Relaxed structures: Pm-3m ScAl3(110) on Fm-3m Co2MnGa(110)

1 cell of ScAl3(110) on 1 of Co2MnGa(110), with [001] along [1-10]; the film is strained by −1.9% and −1.9% in the plane and +1.2% along its normal. The learned potential PET-MAD placed the film on the substrate, for up to three pairs of terminations. DFT then relaxed up to 6 Å on each side of the interface, with the rest of the substrate held and the rest of the film rigid, and the same atoms of each slab alone.

The interface (12 Al, 12 Co, 6 Ga, 6 Mn and 4 Sc atoms), relaxed in r2SCAN+rVV10:
40
Lattice="4.0022 0 0 0 5.6599 0 0 0 35.84" pbc="T T F"
Ga 2.001 0 6.779
Co 0 1.415 6.779
Mn 2.001 2.83 6.779
Co 0 4.245 6.779
Mn 0 0 8.78
Co 2.001 1.415 8.78
Ga 0 2.83 8.78
Co 2.001 4.245 8.78
Ga 2.001 0 10.781
Co 0 1.415 10.781
Mn 2.001 2.83 10.781
Co 0 4.245 10.781
Mn 0 0 12.778
Co 2.001 1.415 12.777
Ga 0 2.83 12.788
Co 2.001 4.245 12.777
Ga 2.002 0 14.76
Co 0.001 1.408 14.79
Mn 2.002 2.83 14.777
Co 0.001 4.253 14.79
Ga 0.002 2.83 16.745
Co 2.003 1.41 16.784
Co 2.002 4.25 16.784
Mn 0.001 0 16.888
Al 2.005 0.002 18.798
Sc 2.007 2.832 18.891
Al 0.007 1.414 20.352
Al 0.007 4.252 20.351
Sc 2.008 0.003 21.795
Al 2.008 2.833 21.818
Al 0.007 1.425 23.242
Al 0.007 4.241 23.242
Al 2.009 0.003 24.721
Sc 2.009 2.834 24.728
Al 0.009 1.436 26.203
Al 0.008 4.23 26.203
Sc 2.007 0.003 27.59
Al 2.009 2.833 27.813
Al 0.005 1.471 29.066
Al 0.006 4.189 29.062

The strained slab of Pm-3m ScAl3(110) alone (12 Al and 4 Sc atoms), relaxed in r2SCAN+rVV10:
16
Lattice="4.0022 0 0 0 5.6599 0 0 0 24" pbc="T T F"
Al 2.009 0.009 6.939
Sc 2.009 2.838 6.917
Al 0.008 1.421 8.351
Al 0.008 4.256 8.351
Al 2.009 2.838 9.834
Sc 2.01 0.007 9.886
Al 0.008 1.434 11.283
Al 0.009 4.239 11.282
Al 2.01 0.005 12.762
Sc 2.01 2.837 12.769
Al 0.01 1.439 14.243
Al 0.009 4.233 14.244
Sc 2.008 0.006 15.631
Al 2.01 2.836 15.853
Al 0.006 1.474 17.107
Al 0.007 4.192 17.103

The interface (12 Al, 12 Co, 6 Ga, 6 Mn and 4 Sc atoms), relaxed in r2SCAN+rVV10:
40
Lattice="4.0022 0 0 0 5.6599 0 0 0 35.84" pbc="T T F"
Ga 2.001 0 6.906
Co 0 1.415 6.906
Mn 2.001 2.83 6.906
Co 0 4.245 6.906
Mn 0 0 8.907
Co 2.001 1.415 8.907
Ga 0 2.83 8.907
Co 2.001 4.245 8.907
Ga 2.001 0 10.908
Co 0 1.415 10.908
Mn 2.001 2.83 10.908
Co 0 4.245 10.908
Mn 0 0.002 12.91
Co 2.002 1.41 12.902
Ga 0 2.832 12.92
Co 2.001 4.256 12.901
Co 0.001 1.402 14.928
Mn 2.002 2.837 14.871
Co 0.001 4.249 14.94
Ga 2.002 5.639 14.904
Co 2.003 1.444 16.842
Ga 0.003 2.826 16.907
Mn 0.003 0.008 16.996
Co 2.003 4.196 16.98
Al 2.004 0.052 18.789
Al 2.004 2.722 18.821
Al 0.003 1.388 20.133
Sc 0.003 4.227 20.159
Al 2.005 2.797 21.622
Al 2.005 5.656 21.609
Sc 0.004 1.39 23.109
Al 0.004 4.223 23.071
Al 2.005 2.801 24.574
Al 2.005 5.647 24.576
Al 0.004 1.395 26.046
Sc 0.004 4.225 25.97
Al 2.006 2.817 27.523
Al 2.005 5.635 27.525
Al 0.005 4.228 28.928
Sc 0.002 1.398 28.978

The strained slab of Pm-3m ScAl3(110) alone (12 Al and 4 Sc atoms), relaxed in r2SCAN+rVV10:
16
Lattice="4.0022 0 0 0 5.6599 0 0 0 24" pbc="T T F"
Al 2.013 0.052 6.908
Al 2.013 2.776 6.909
Al 0.012 1.414 8.153
Sc 0.012 4.244 8.362
Al 2.013 0.023 9.748
Al 2.013 2.805 9.748
Sc 0.012 1.415 11.235
Al 0.012 4.245 11.21
Al 2.014 0.008 12.705
Al 2.014 2.822 12.703
Sc 0.013 4.246 14.098
Al 0.012 1.415 14.174
Al 2.015 2.838 15.652
Al 2.014 5.656 15.654
Sc 0.01 1.419 17.107
Al 0.014 4.249 17.057
